Relaxed surfaces of BaSrBiInS4Se (Cmc21)

Miller indices refer to the conventional cell with roughly a = 4.1 Å, b = 18.3 Å, c = 12.8 Å. A slab's termination, or an adsorbate's site, needn't be the most stable one. Unless it was free, the lattice is the bulk crystal's, which may come from another functional.

A (010) slab (4 Ba, 4 Bi, 4 In, 16 S, 4 Se and 4 Sr atoms), relaxed in r2SCAN+rVV10:
36
Lattice="4.1113 0 0 0 12.849 0 0 0 34.6035" pbc="T T F"
Se 0 0.949 7.976
In 0 3.2 8.992
S 2.056 4.671 9.077
Ba 2.056 0.043 10.241
S 0 10.365 10.864
Sr 2.056 8.239 11.187
S 0 2.437 11.597
Bi 2.056 4.354 11.971
S 0 6.315 12.018
S 2.056 12.73 13.41
Bi 0 10.884 13.496
S 2.056 8.881 14.075
Sr 0 1.834 14.716
S 2.056 4.079 14.682
Ba 0 6.442 15.228
In 2.056 9.795 16.539
S 0 11.194 16.517
Se 2.056 1.11 16.995
Se 2.056 7.535 17.609
In 2.056 3.371 18.064
S 0 4.769 18.086
Ba 0 0.018 19.376
Sr 0 8.258 19.887
S 2.056 10.504 19.922
S 2.056 2.456 20.529
Bi 0 4.459 21.108
S 2.056 6.306 21.193
Bi 2.056 10.779 22.632
S 0 12.74 22.586
S 0 8.862 23.007
Sr 2.056 1.815 23.416
S 0 3.94 23.74
Ba 2.056 6.468 24.362
S 2.056 11.096 25.527
In 0 9.625 25.611
Se 0 7.374 26.628

A (021) slab (4 Ba, 4 Bi, 4 In, 16 S, 4 Se and 4 Sr atoms), relaxed in r2SCAN+rVV10 with the first 15 atoms held:
36
Lattice="4.1113 0 0 2.0557 15.7536 0 0 0 30.7352" pbc="T T F"
Sr 0 0.001 12.672
S 4.111 13.447 12.676
Sr 4.111 8.222 13.157
S 4.111 4.383 13.684
Bi 2.056 11.939 13.8
In 2.056 3.311 14.594
Se 2.056 0.815 14.901
S 2.056 7.456 15.334
S 4.111 10.627 15.401
S 2.056 13.989 16.122
Bi 4.111 5.897 16.385
In 4.111 12.776 16.833
S 2.056 3.952 17.095
Ba 4.111 1.258 17.456
Ba 2.056 9.396 17.825
S 4.111 2.294 8.045
S 4.111 9.277 8.511
Bi 2.056 0.743 8.9
In 2.056 8.558 9.713
S 2.056 14.451 9.751
Ba 4.111 12.244 9.938
Ba 4.111 4.025 10.516
Se 2.056 6.544 11.242
S 2.056 1.791 11.285
S 2.056 10.184 11.78
S 4.111 7.083 18.678
Se 4.111 11.59 19.059
S 4.111 15.336 19.148
S 4.111 2.804 20.104
Sr 2.056 5.004 20.202
Sr 2.056 13.535 20.28
S 2.056 9.565 21.095
Bi 2.056 1.061 21.34
In 4.111 8.2 21.476
Se 4.111 5.914 22.329
S 2.056 15.374 22.411

A (113) slab (8 Ba, 8 Bi, 8 In, 32 S, 8 Se and 8 Sr atoms), relaxed in r2SCAN+rVV10 with the first 32 atoms held:
72
Lattice="9.3437 0 0 2.7135 17.6029 0 0 0 26.6222" pbc="T T F"
S 9.204 3.064 11.364
S 2.784 5.751 11.897
Ba 2.003 9.068 11.875
Bi 2.864 2.84 12.083
S 3.051 12.099 12.15
In 8.912 13.142 12.05
Se 8.611 7.234 12.199
Sr 3.418 15.148 12.231
S 2.456 0.091 12.269
Bi 5.575 11.433 12.306
S 6.56 14.179 12.295
S 5.079 8.697 12.478
S 8.579 10.73 12.576
Ba 8.246 17.116 12.679
S 5.389 2.728 12.758
Sr 5.926 5.75 12.867
In 8.871 2.697 13.805
Se 10.076 14.578 13.755
S 8.299 0.322 14.292
S 1.879 3.01 14.824
Ba 1.098 6.327 14.802
Bi 1.96 0.099 15.011
In 8.008 10.401 14.978
Se 7.707 4.493 15.127
S 2.146 9.358 15.077
Bi 4.67 8.692 15.234
S 5.655 11.438 15.223
Sr 2.513 12.406 15.158
S 4.265 14.952 15.197
S 4.174 5.956 15.405
S 7.674 7.989 15.504
Ba 7.341 14.375 15.607
Se 8.186 0.131 7.411
S 9.999 5.659 8.412
In 1.312 7.987 8.443
Se 9.362 10.008 8.944
S 3.605 8.482 9.037
Ba 2.911 11.962 9.046
In 9.874 16.171 9.129
Sr 1.376 0.295 9.343
S 4.055 14.907 9.322
S 3.396 2.788 9.4
Bi 3.748 5.442 9.387
S 7.409 16.846 9.485
Ba 6.536 2.22 9.633
Bi 6.522 14.333 9.586
S 5.899 11.407 9.693
S 9.625 13.666 9.674
S 6.237 5.503 9.896
Sr 6.726 8.572 9.97
In 9.674 5.407 10.851
Se 10.968 17.368 11.12
S 7.215 17.553 15.617
Sr 5.059 2.935 15.807
In 10.634 17.549 16.782
Se 9.105 11.626 16.9
S 10.173 15.222 17.236
S 1.039 0.301 17.678
In 6.845 7.246 17.66
Ba 9.348 3.506 17.833
Bi 3.552 14.918 17.79
S 1.184 6.637 17.932
Sr 1.932 9.577 17.923
S 3.214 12.249 18.029
Bi 3.664 5.691 18.099
S 4.929 8.799 18.126
Se 6.668 1.657 18.175
S 3.156 3.235 18.187
Sr 3.971 0.114 18.439
Ba 6.113 11.734 18.399
S 6.235 14.794 18.499
S 6.707 5.221 18.77

A (112) slab (6 Ba, 6 Bi, 6 In, 24 S, 6 Se and 6 Sr atoms), relaxed in r2SCAN+rVV10 with the first 20 atoms held:
54
Lattice="9.3437 0 0 1.809 15.1472 0 0 0 25.9762" pbc="T T F"
S 2.456 1.926 11.302
S 5.389 4.608 11.272
Ba 5.532 1.439 11.816
Sr 2.513 14.568 11.757
In 8.008 12.565 11.967
S 5.655 13.63 12.007
In 8.871 4.78 12.305
S 2.146 11.561 12.266
Bi 4.67 10.938 12.548
Ba 1.098 8.534 12.582
S 7.674 10.3 12.949
S 8.299 2.544 13.242
S 1.879 5.284 13.245
S 4.174 8.286 13.245
Se 7.707 6.797 13.255
Se 9.171 14.304 13.362
Bi 1.96 2.464 13.99
Sr 5.022 5.471 14.197
S 4.484 2.484 14.674
S 3.36 14.949 14.704
S 3.294 3.985 7.962
S 4.928 0.672 8.542
Sr 2.057 1.445 8.53
Ba 6.222 3.608 8.488
S 3.067 13.693 8.891
In 8.811 14.653 8.978
Se 8.437 8.84 9.129
In 9.906 6.884 9.255
Ba 1.983 10.71 9.257
Bi 5.472 12.924 9.364
S 8.588 12.322 9.479
Se 8.436 1.397 9.646
S 5.003 10.426 9.593
S 9.109 4.642 9.733
S 2.805 7.509 9.862
Bi 2.9 4.585 10.512
Sr 6.04 7.887 10.976
S 4.748 11.576 15.108
Sr 1.507 12.251 15.154
S 1.249 9.308 15.468
In 7.131 10.425 15.542
Ba 6.545 14.444 15.711
In 7.768 2.64 15.751
Bi 3.83 8.626 15.916
Ba 9.376 6.54 16.137
S 6.612 8.188 16.255
S 3.195 6.19 16.484
S 1.006 3.115 16.571
S 7.482 0.474 16.656
Se 6.733 4.706 16.714
Se 8.368 12.121 16.868
Bi 1.098 0.584 17.218
Sr 4.009 3.468 17.394
S 3.459 0.735 18.128
